Relaxed structures: amorphous Al30Si30Y26P14 oxide

A learned potential made each cell by melting and quenching, and DFT then relaxed it at 0 K.

A cell of the glass, with its volume free (Al11O66P5Si11Y10), relaxed in r2SCAN+rVV10:
103
Lattice="11.0791 0 0 0 11.0791 0 0 0 11.0791" pbc="T T T"
O 8.459 6.399 0.127
Y 4.562 0.724 0.241
P 1.494 2.254 0.155
O 2.405 7.903 0.206
Si 8.034 2.016 0.27
O 5.806 7.208 0.492
O 1.594 3.685 0.763
Y 8.898 8.529 0.833
Si 3.422 8.994 0.772
Y 0.624 10.157 0.758
O 6.819 1.173 0.95
Si 4.647 4.384 1.052
O 2.831 10.451 1.134
O 9.48 10.569 1.097
O 0.909 1.336 1.229
O 6.232 4.658 1.218
O 9.132 2.311 1.431
O 4.528 2.836 1.681
O 3.916 5.69 1.767
Si 4.941 6.991 1.913
O 4.134 8.371 2.112
Y 7.948 5.598 2.243
O 10.828 8.578 2.222
Y 11.069 3.364 2.406
O 9.804 4.924 2.608
Y 8.663 0.596 2.693
O 8.437 7.861 2.977
O 5.966 6.784 3.097
Si 4.933 2.669 3.301
O 6.553 3.15 3.569
Si 9.947 8.398 3.552
O 4.937 1.121 3.71
O 10.473 1.424 3.665
O 1.667 2.178 3.98
O 3.95 3.709 3.977
O 1.013 4.738 4.122
O 9.573 9.916 4.137
O 7.544 5.26 4.481
O 7.433 0.131 4.625
Al 2.346 3.724 4.602
P 0.522 1.435 4.719
O 10.374 7.339 4.65
Y 6.96 7.562 4.841
P 7.092 3.87 4.87
Al 5.692 0.175 4.965
Al 0.182 5.921 5.134
O 5.12 9.579 5.108
O 0.956 0.156 5.355
O 8.287 3.056 5.382
Si 8.641 10.377 5.488
O 0.024 2.426 5.808
O 5.915 3.894 5.813
O 7.977 9.017 5.968
Al 9.751 3.344 6.335
O 2.512 3.635 6.3
O 10.004 5.109 6.257
O 1.333 6.525 6.255
O 9.482 0.258 6.431
O 2.846 8.665 6.4
Si 4.405 8.929 6.404
O 5.18 7.466 6.512
O 5.356 0.832 6.599
O 7.461 6.506 6.811
Si 1.81 7.673 7.238
Al 9.054 6.094 7.411
Al 5.58 3.594 7.505
Y 0.285 0.099 7.571
Si 6.071 6.687 7.633
O 0.614 8.771 7.628
O 1.921 1.64 7.749
P 2.606 2.982 7.663
O 4.778 9.799 7.753
P 5.57 0.083 7.932
O 4.073 2.938 8.032
O 6.997 2.873 8.06
O 9.958 3.044 8.103
O 5.533 5.261 8.126
O 7.034 10.797 8.056
O 9.867 7.266 8.405
O 1.873 3.987 8.619
O 2.466 7.049 8.565
O 9.519 9.862 8.679
O 8.599 5.116 8.86
Al 8.38 3.11 8.982
O 6.251 7.479 9.015
Si 10.712 8.79 9.035
Al 0.21 3.703 9.137
O 5.072 0.729 9.187
Al 8.173 10.669 9.384
O 0.625 10.071 9.679
O 8.51 1.279 9.915
O 0.057 5.214 10.005
Al 9.753 6.295 9.964
O 0.397 2.291 10.131
Y 6.618 5.358 10.226
Y 2.304 5.885 10.315
Al 5.992 8.532 10.379
O 10.538 7.982 10.517
O 7.417 9.517 10.53
O 7.802 3.47 10.632
O 4.304 4.613 10.576
O 2.818 1.799 10.676
O 4.63 9.507 10.819

A cell of the glass, with its volume free (Al10O63P5Si11Y9), relaxed in r2SCAN+rVV10:
98
Lattice="10.7983 0 0 0 10.7983 0 0 0 10.7983" pbc="T T T"
O 7.752 9.803 0.115
Si 1.285 1.049 0.176
Si 8.567 4.112 0.274
Al 3.687 10.121 0.438
O 2.687 8.775 0.817
O 2.78 0.804 0.908
O 7.305 4.978 0.857
Al 3.695 2.387 1.046
O 5.289 10.218 1.033
O 0.616 6.133 1.231
O 0.281 1.537 1.294
O 4.96 3.802 1.328
O 9.762 3.834 1.287
Si 6.674 9.454 1.293
O 2.322 3.483 1.465
O 9.022 7.077 1.649
O 6.368 7.846 1.563
Al 0.557 3.189 1.712
Al 7.366 6.433 1.802
O 3.316 6.52 2.003
P 10.421 6.724 2.179
O 4.527 1.869 2.704
Si 5.625 3.102 2.662
O 0.105 8.075 2.742
O 7.143 2.655 2.792
O 7.233 9.787 2.833
Y 2.345 8.446 2.964
Y 3.018 4.825 3.118
O 9.72 0.247 3.309
O 0.772 3.74 3.376
O 10.106 5.869 3.466
O 7.13 6.247 3.518
O 1.474 10.712 3.57
Y 9.101 8.972 3.733
O 5.176 4.191 3.815
O 4.049 9.421 3.775
Y 5.765 8.209 3.972
P 0.184 0.196 4.281
Y 8.286 1.743 4.332
Si 10.581 4.532 4.33
O 2.083 6.582 4.336
Y 4.396 0.646 4.623
Al 6.261 5.288 4.662
O 9.26 3.77 4.874
O 10.702 1.424 5.175
O 5.094 6.484 5.206
O 10.633 9.766 5.184
O 2.743 1.75 5.313
O 7.695 8.378 5.364
O 6.071 2.064 5.496
O 0.569 4.955 5.661
O 5.825 9.88 5.737
Si 1.511 6.283 5.817
O 8.174 10.786 5.78
O 7.055 4.374 6.01
P 7.253 9.613 6.197
O 0.528 7.421 6.412
Si 5.875 3.237 6.615
Al 8.713 3.974 6.573
Al 4.341 6.017 6.73
O 4.663 4.281 6.777
Si 2.624 1.663 6.895
O 2.643 6.04 6.89
Y 10.11 0.353 7.221
O 8.792 2.414 7.336
O 4.135 1.317 7.398
O 1.668 0.413 7.465
O 9.36 5.268 7.535
O 2.11 3.049 7.558
O 7.466 9.312 7.663
O 4.963 7.285 7.782
Si 0.49 7.988 7.927
O 10.318 9.21 8.011
O 6.319 2.899 8.144
O 1.93 8.347 8.602
Al 7.712 1.873 8.765
P 10.121 5.381 8.836
Al 2.031 10.089 8.828
O 8.64 0.324 8.912
O 0.394 4.312 8.945
O 0.011 6.743 8.95
Al 4.676 0.992 9.02
O 6.725 5.984 8.952
O 6.329 0.473 9.091
Si 1.906 3.61 9.054
P 5.751 7.146 9.094
Si 7.382 9.993 9.282
O 6.292 8.514 9.526
O 3.655 10.401 9.472
O 2.961 4.669 9.635
O 1.567 2.319 9.959
Y 5.507 4.276 9.992
O 9.204 5.258 10.023
O 0.924 10.595 10.072
O 4.455 2.257 10.206
O 7.868 2.962 10.186
O 4.765 6.629 10.187
Y 2.636 6.745 10.758

A cell of the glass, with its volume free (Al12O66P5Si11Y9), relaxed in r2SCAN+rVV10:
103
Lattice="11.0136 0 0 0 11.0136 0 0 0 11.0136" pbc="T T T"
P 1.988 2.655 0.172
Y 7.923 3.792 0.471
O 10.523 7.644 0.519
O 7.889 1.35 0.613
O 3.965 5.736 0.57
O 7.264 9.135 0.594
O 2.103 1.345 0.911
Si 5.188 4.812 0.948
Al 2.226 5.644 0.893
Si 10.058 6.116 0.938
O 6.606 5.602 1.099
O 2.251 3.811 1.199
P 3.287 9.077 1.175
O 2.08 8.016 1.282
O 4.641 8.411 1.379
Y 8.899 10.404 1.364
O 0.123 9.908 1.546
O 0.415 5.483 1.57
Si 0.45 8.337 1.662
Y 6.827 7.61 2.007
O 8.918 6.289 2.083
O 3.003 10.118 2.295
O 8.959 3.502 2.393
O 5.149 3.973 2.373
Y 1.107 0.562 2.667
O 2.604 5.653 2.779
O 9.768 0.865 2.865
O 0.431 2.736 2.864
O 4.979 1.414 3.047
Al 1.682 4.03 3.048
O 8.412 9.041 3.013
O 0.205 7.707 3.139
Si 9.858 2.432 3.241
Si 4.552 2.906 3.48
Al 4.152 10.978 3.458
O 2.98 3.055 3.646
Y 9.865 5.235 3.83
O 4.887 6.747 3.819
O 5.128 9.707 3.944
Si 3.302 6.356 4.04
O 2.72 7.816 4.426
O 2.804 0.479 4.466
Si 8.029 8.886 4.549
O 0.804 9.97 4.504
O 0.912 4.864 4.576
O 6.868 7.751 4.588
Al 1.035 8.237 4.575
O 9.751 2.965 4.77
Al 5.124 8.288 4.807
O 5.251 3.366 4.926
O 8.361 5.547 5.244
O 7.431 10.226 5.162
Y 6.156 5.417 5.271
O 3.425 5.471 5.404
O 7.361 1.88 5.547
O 9.277 8.427 5.468
Si 1.851 10.709 5.503
Al 1.946 4.718 6.006
Si 7.101 0.41 6.129
O 0.418 7.668 6.136
O 0.897 0.859 6.19
O 2.206 3.018 6.341
Al 5.938 2.685 6.441
O 5.537 0.68 6.547
O 2.564 9.713 6.487
O 5.012 8.246 6.614
P 10.085 8.039 6.748
Y 9.11 2.554 6.815
O 7.031 4.022 6.859
P 1.536 1.929 7.15
Al 8.305 5.49 7.055
O 6.811 6.486 7.209
O 8.262 0.403 7.299
O 9.445 6.896 7.472
O 1.515 5.312 7.633
Al 3.564 8.895 7.653
O 10.131 9.266 7.67
O 9.445 4.399 7.785
Si 6.197 7.842 7.806
Al 4.382 0.841 7.937
O 2.614 1.179 7.911
O 0.318 2.457 7.893
O 4.97 2.546 8.03
O 7.3 9.018 8.009
O 2.737 7.566 8.348
Al 8.665 10.035 8.295
O 4.364 10.218 8.485
O 3.922 5.118 8.658
Si 2.592 6.026 8.721
Y 0.04 4.433 9.179
O 5.398 7.74 9.171
O 8.208 2.401 9.445
Al 4.456 3.63 9.357
O 6.4 0.572 9.708
O 8.811 10.907 9.857
P 7.773 1.092 10.101
O 3.074 2.804 10.108
O 1.722 5.775 10.13
Y 5.487 9.532 10.311
O 0.604 2.867 10.598
O 5.608 3.767 10.728
O 9.51 5.188 10.728
O 3.281 9.728 10.846

A cell of the glass, with its volume free (Al11O66P5Si11Y10), relaxed in r2SCAN+rVV10:
103
Lattice="11.1278 0 0 0 11.1278 0 0 0 11.1278" pbc="T T T"
O 3.748 3.456 0.091
O 1.198 2.64 0.183
O 8.908 7.878 0.163
Al 7.21 8.36 0.187
Y 8.939 0.885 0.265
Y 5.188 1.966 0.306
O 1.757 5.227 0.54
O 2.822 0.66 0.643
O 8.4 5.227 0.679
O 7.12 10.08 0.725
O 0.182 0.174 0.802
Si 9.709 4.268 0.804
Si 1.331 1.307 1.108
O 9.525 2.74 1.177
O 6.643 7.18 1.301
Al 0.484 9.547 1.425
O 3.77 7.175 1.619
O 10.583 5.172 1.922
Si 1.097 5.464 2.073
Al 5.272 6.46 2.057
O 5.589 4.712 2.199
Y 8.825 6.972 2.221
O 1.932 9.748 2.349
P 7.232 10.196 2.293
O 1.209 7.023 2.409
O 10.229 8.995 2.374
O 8.431 0.055 2.527
O 5.804 2.26 2.59
O 1.398 1.535 2.684
O 5.907 10.753 2.788
O 7.623 8.891 2.89
O 1.82 4.486 3.082
P 5.845 3.698 3.326
Y 2.846 8 3.513
Al 9.664 10.159 3.532
Al 1.958 11.058 3.537
O 3.475 0.965 3.689
Al 5.171 0.952 3.678
O 5.134 7.014 3.748
O 7.184 3.858 3.989
O 11.12 10.978 4.121
O 7.807 6.586 4.211
Y 2.526 2.96 4.289
O 4.664 3.614 4.288
Si 6.354 7.05 4.793
O 2.537 9.932 4.821
O 8.807 9.863 5.003
O 5.694 0.96 5.347
O 0.53 2.217 5.297
O 6.297 8.537 5.44
O 2.538 7.129 5.539
Al 10.96 0.663 5.659
Y 8.323 4.901 5.724
O 10.333 4.387 5.857
O 6.101 5.941 5.981
O 1.855 4.102 6.344
Si 0.367 3.444 6.369
O 3.375 1.003 6.533
Si 8.771 10.204 6.543
Al 2.499 10.427 6.486
P 4.884 0.758 6.639
O 0.323 7.426 6.615
O 9.42 0.594 6.728
P 1.887 7.493 6.843
O 4.757 10.288 6.805
O 0.9 11.08 6.818
O 6.794 3.678 6.905
Si 5.983 9.186 6.862
O 8.835 6.677 7.075
Si 5.766 4.872 7.184
O 7.303 10.069 7.267
O 4.265 4.517 7.422
O 2.281 8.872 7.379
O 9.785 9.233 7.357
Si 10.055 7.626 7.454
O 5.607 1.361 7.784
O 0.127 2.773 7.834
Al 2.622 4.762 7.798
O 5.326 8.067 7.788
O 2.172 6.478 7.953
Y 7.61 2.147 8.378
O 8.777 4.064 8.466
O 6.32 5.681 8.548
Y 0.01 0.305 8.776
Al 10.252 3.38 9.133
Si 5.568 7.087 9.053
O 10.258 7.379 9.059
O 2.037 4.143 9.294
O 2.083 0.109 9.438
O 9.671 1.766 9.53
Y 8.504 5.921 9.605
O 6.868 7.775 9.741
O 4.294 6.762 9.895
O 9.721 10.256 9.987
O 4.539 0.373 10.105
Al 10.169 8.618 10.33
O 10.4 4.518 10.447
O 7.095 1.864 10.46
P 3.179 10.928 10.451
Si 2.246 3.849 10.847
O 3.271 9.47 10.782
Y 2.584 7.405 11.009
O 0.589 8.557 11.115

A cell of the glass, with its volume free (Al10O63P5Si11Y9), relaxed in r2SCAN+rVV10:
98
Lattice="10.67 0 0 0 10.67 0 0 0 10.67" pbc="T T T"
O 6.015 4.998 0.175
Al 9.36 0.093 0.299
O 1.879 6.967 0.276
O 8.165 1.306 0.473
O 4.02 0.121 0.613
O 8.648 3.795 0.613
O 6.133 9.217 0.675
Al 9.463 5.32 0.832
O 8.112 6.358 1.222
O 0.05 10.137 1.243
O 0.536 5.023 1.274
Si 6.648 5.805 1.518
O 4.755 2.926 1.78
O 3.523 5.174 1.845
Y 6.981 2.528 1.926
O 5.646 7.002 1.931
O 10.425 7.826 1.887
Si 4.276 0.227 2.227
Si 5.811 8.579 2.15
O 2.382 3.102 2.509
P 3.733 3.811 2.482
Y 1.912 6.559 2.505
P 0.221 9.162 2.467
O 5.83 0.638 2.554
O 6.614 4.659 2.623
O 4.381 9.244 2.64
O 1.704 8.898 2.834
O 10.66 1.865 3.043
O 3.037 0.694 3.136
O 8.297 1.001 3.247
O 6.884 8.921 3.318
O 8.657 3.365 3.572
O 10.214 9.778 3.648
Al 1.682 1.971 3.67
P 9.34 2.022 3.79
O 0.237 5.929 3.872
Al 6.912 0.001 3.998
O 4.159 4.078 3.993
O 3.328 7.248 4.43
Y 2.99 9.521 4.646
O 6.305 2.204 4.706
Y 6.798 4.387 4.744
O 8.463 5.947 4.683
P 9.929 6.302 4.918
O 1.49 3.361 4.955
O 5.273 10.526 5.052
O 1.567 0.812 5.165
O 9.63 1.818 5.304
O 5.823 6.402 5.288
O 9.805 7.804 5.287
O 7.963 10.058 5.348
Y 7.45 8.001 5.362
Al 3.131 3.804 5.492
Si 5.268 1.377 5.629
O 3.765 2.054 5.579
Si 4.227 6.624 5.623
Y 10.152 10.284 5.788
O 1.386 8.815 6.128
O 3.632 5.273 6.283
O 10.488 5.805 6.328
O 8.173 3.884 6.501
Si 2.338 1.39 6.553
Y 10.622 3.452 6.566
O 4.306 7.838 6.801
Al 0.259 7.622 6.916
O 3.17 0.13 7.094
O 5.753 1.548 7.172
O 2.439 3.019 7.225
O 0.766 1.246 7.51
O 9.744 8.791 7.577
O 7.038 8.222 7.741
O 8.006 0.259 7.984
Y 2.639 8.932 8.045
Si 7.987 3.859 8.066
Al 5.42 7.856 8.192
Si 6.743 1.145 8.358
O 1.193 7.383 8.359
Al 8.309 9.268 8.409
O 6.864 4.982 8.508
O 9.495 3.655 8.664
O 7.379 2.567 8.92
Al 2.876 3.387 8.947
O 4.605 3.911 9.095
O 4.991 6.405 9.064
Si 1.066 0.975 9.165
O 4.607 9.047 9.223
P 5.558 5.05 9.394
O 1.294 10.063 9.376
O 1.836 4.632 9.473
O 5.92 0.57 9.599
O 2.295 1.888 9.607
O 10.31 1.321 9.931
O 10.212 6.075 10.026
Al 8.995 2.567 10.122
O 8.862 9.348 10.076
Y 0.143 8.237 10.155
Si 5.147 10.072 10.37
Si 1.099 5.601 10.482

A cell of the glass, with its volume free (Al11O64P5Si10Y10), relaxed in r2SCAN+rVV10:
100
Lattice="10.9788 0 0 0 10.9788 0 0 0 10.9788" pbc="T T T"
O 7.488 7.878 0.34
O 8.356 10.35 0.287
P 7.237 3.956 0.375
Al 10.141 3.333 0.51
Y 4.313 5.389 0.527
O 9.425 1.78 0.624
Si 5.25 1.955 0.695
P 5.972 7.954 0.764
O 4.337 3.254 0.932
O 5.593 9.373 1.136
O 1.509 2.365 1.295
O 0.02 10.607 1.259
Al 9.324 0.304 1.452
O 1.074 7.612 1.535
Al 1.567 0.569 1.594
O 7.191 4.018 1.904
O 10.737 4.318 1.861
O 2.524 5.156 1.919
O 5.862 6.895 1.885
O 3.107 10.679 1.904
O 5.599 1.136 2.019
Al 1.451 3.807 2.276
O 9.3 7.164 2.645
Al 1.889 6.599 2.687
Y 10.528 8.883 2.715
Al 10.102 5.623 2.926
Al 4.411 0.254 2.959
O 9.09 10.69 3.077
O 1.131 0.799 3.382
Al 7.781 3.646 3.539
O 3.118 7.504 3.507
O 8.626 2.171 3.666
Y 7.31 6.777 3.731
O 0.679 5.866 3.771
O 3.506 1.543 3.865
O 8.86 4.97 3.891
O 1.636 3.213 3.974
O 5.056 10.087 4.072
P 2.034 1.698 4.201
Si 8.724 0.721 4.374
O 6.479 4.418 4.48
O 0.532 8.713 4.589
O 5.333 7.127 4.654
P 3.874 7.309 4.812
O 7.409 8.78 4.754
O 7.201 0.412 4.875
Si 6.361 10.014 4.971
O 3.38 5.805 5.288
O 9.769 0.5 5.552
O 1.854 1.427 5.7
Y 1.057 4.911 5.763
O 3.489 8.271 5.892
Si 6.889 4.805 6.005
O 7.525 6.284 6.084
P 0.291 8.461 6.067
O 10.608 3.429 6.25
O 9.799 8.376 6.387
O 0.991 7.15 6.531
O 3.075 3.725 6.607
O 7.875 3.661 6.552
Si 3.99 5.05 6.635
O 5.996 9.8 6.603
O 5.521 4.796 6.894
O 0.966 9.584 6.922
O 4.48 1.037 7.018
Al 3.038 1.954 6.955
Y 7.783 8.251 6.985
Si 9.325 3.493 7.23
Y 0.041 0.831 7.27
O 3.461 6.121 7.8
Si 5.279 10.818 7.758
Y 2.623 8.425 7.894
O 9.31 2.137 8.086
O 1.92 1.722 8.245
O 9.565 4.787 8.214
O 1.182 5.047 8.249
O 4.179 9.841 8.548
O 6.494 0.323 8.668
Si 2.571 5.449 9.024
O 8.189 8.859 9.007
Si 10.806 4.922 9.235
O 10.335 10.961 9.213
Y 8.293 0.938 9.582
O 3.416 4.264 9.644
O 1.53 8.883 9.888
O 0.228 3.597 10.113
O 10.699 6.207 10.144
Y 2.5 2.311 10.242
O 2.363 6.553 10.16
Al 0.38 10.196 10.39
Si 8.579 8.869 10.548
O 4.44 1.078 10.565
O 6.323 4.942 10.708
Al 0.764 7.467 10.747
O 4.959 7.527 10.656
O 1.828 0.263 10.752
Y 3.77 9.965 10.844
O 8.664 4.127 10.866
O 10.168 8.615 10.897
O 6.739 2.474 10.968
